Relaxed surfaces of CoAl (Pm-3m)

Miller indices refer to the conventional cell with roughly a = 2.8 Å. A slab's termination, or an adsorbate's site, needn't be the most stable one. Unless it was free, the lattice is the bulk crystal's, which may come from another functional.

A (110) slab with C added as an adsorbate (Al24CCo24, net moment 3 μB), relaxed in r2SCAN with the first 24 atoms held:
49
Lattice="5.7644 3.9731 0 -5.7644 3.9731 0 0 0 23.9527" pbc="T T F"
Al -1.441 1.987 5.715
Al 1.441 1.987 5.715
Al -1.441 5.96 5.715
Al 1.441 5.96 5.715
Co 0 0 5.774
Co -2.882 3.973 5.774
Co 0 3.973 5.774
Co 2.882 3.973 5.774
Al -4.323 3.973 7.727
Al -1.441 3.973 7.727
Al 1.441 3.973 7.727
Al 4.323 3.973 7.727
Co -2.882 1.987 7.772
Co 0 1.987 7.772
Co 2.882 1.987 7.772
Co 0 5.96 7.772
Co 0 0 9.734
Al -1.441 1.987 9.733
Al 1.441 1.987 9.733
Co -2.882 3.973 9.734
Co 0 3.973 9.734
Co 2.882 3.973 9.734
Al -1.441 5.96 9.733
Al 1.441 5.96 9.733
Co -0.003 1.987 11.724
Al -4.323 3.984 11.729
Al -1.441 3.973 11.716
Al 1.441 3.962 11.729
Al 4.323 3.973 11.716
Co -2.879 5.96 11.724
Co 0.014 5.96 11.711
Co 2.868 5.96 11.711
Co -0.005 0.022 13.698
Al -1.482 1.987 13.674
Co -2.877 3.995 13.698
Co -0.005 3.951 13.698
Co 2.887 3.951 13.698
Al -1.401 5.96 13.674
Al 1.441 5.96 13.702
Al 1.441 1.987 13.768
Co 0.01 5.96 15.629
Co 2.872 5.96 15.629
Co -0.211 1.987 15.665
Co -2.671 5.96 15.665
Al -4.323 3.923 15.772
Al -1.441 3.973 15.801
Al 1.441 4.023 15.772
Al 4.323 3.973 15.801
C 1.441 1.987 16.124

A (110) slab with C added as an adsorbate (Al24CCo24, net moment 2 μB), relaxed in r2SCAN with the first 24 atoms held:
49
Lattice="5.7644 3.9731 0 -5.7644 3.9731 0 0 0 23.9527" pbc="T T F"
Al -1.441 1.987 5.715
Al 1.441 1.987 5.715
Al -1.441 5.96 5.715
Al 1.441 5.96 5.715
Co 0 0 5.774
Co -2.882 3.973 5.774
Co 0 3.973 5.774
Co 2.882 3.973 5.774
Al -4.323 3.973 7.727
Al -1.441 3.973 7.727
Al 1.441 3.973 7.727
Al 4.323 3.973 7.727
Co -2.882 1.987 7.772
Co 0 1.987 7.772
Co 2.882 1.987 7.772
Co 0 5.96 7.772
Co 0 0 9.734
Al -1.441 1.987 9.733
Al 1.441 1.987 9.733
Co -2.882 3.973 9.734
Co 0 3.973 9.734
Co 2.882 3.973 9.734
Al -1.441 5.96 9.733
Al 1.441 5.96 9.733
Co -0.008 1.986 11.715
Al -4.323 3.972 11.721
Al -1.441 3.973 11.724
Al 1.441 3.974 11.722
Al 4.323 3.973 11.724
Co -2.874 5.959 11.715
Co 0.011 5.959 11.722
Co 2.871 5.959 11.722
Co 0.003 0.019 13.717
Al -1.468 1.986 13.69
Al 1.441 1.986 13.653
Co -2.885 3.992 13.717
Co 0.003 3.953 13.717
Co 2.879 3.953 13.717
Al -1.414 5.959 13.69
Al 1.441 5.959 13.732
Co -2.844 1.986 15.678
Co 0.056 1.986 15.658
Co 2.826 1.986 15.658
Co -0.039 5.959 15.677
Al -4.323 3.901 15.807
Al -1.441 3.972 15.769
Al 1.441 4.044 15.807
Al 4.323 3.972 15.769
C 1.441 1.986 16.68

A (110) slab with O added as an adsorbate (Al24Co24O, net moment 0.2 μB), relaxed in r2SCAN with the first 24 atoms held:
49
Lattice="5.7644 3.9731 0 -5.7644 3.9731 0 0 0 23.9527" pbc="T T F"
Al -1.441 1.987 5.715
Al 1.441 1.987 5.715
Al -1.441 5.96 5.715
Al 1.441 5.96 5.715
Co 0 0 5.774
Co -2.882 3.973 5.774
Co 0 3.973 5.774
Co 2.882 3.973 5.774
Al -4.323 3.973 7.727
Al -1.441 3.973 7.727
Al 1.441 3.973 7.727
Al 4.323 3.973 7.727
Co -2.882 1.987 7.772
Co 0 1.987 7.772
Co 2.882 1.987 7.772
Co 0 5.96 7.772
Co 0 0 9.734
Al -1.441 1.987 9.733
Al 1.441 1.987 9.733
Co -2.882 3.973 9.734
Co 0 3.973 9.734
Co 2.882 3.973 9.734
Al -1.441 5.96 9.733
Al 1.441 5.96 9.733
Co -2.882 1.987 11.718
Co 0 1.994 11.719
Co 2.882 1.987 11.718
Al -4.324 3.974 11.715
Al -1.439 3.974 11.728
Al 1.439 3.974 11.728
Al 4.324 3.974 11.715
Co 0 5.953 11.719
Co 0 0.001 13.654
Al -1.441 1.976 13.72
Al 1.441 1.976 13.72
Co -2.887 3.974 13.686
Co 0 3.974 13.748
Co 2.887 3.974 13.686
Al -1.441 5.973 13.719
Al 1.441 5.973 13.719
Co -2.883 1.988 15.639
Co 2.883 1.988 15.639
Co 0 1.97 15.7
Co 0 5.98 15.7
Al -4.249 3.975 15.789
Al -1.475 3.975 15.769
Al 1.475 3.975 15.769
Al 4.249 3.975 15.789
O 0 0.006 16.749
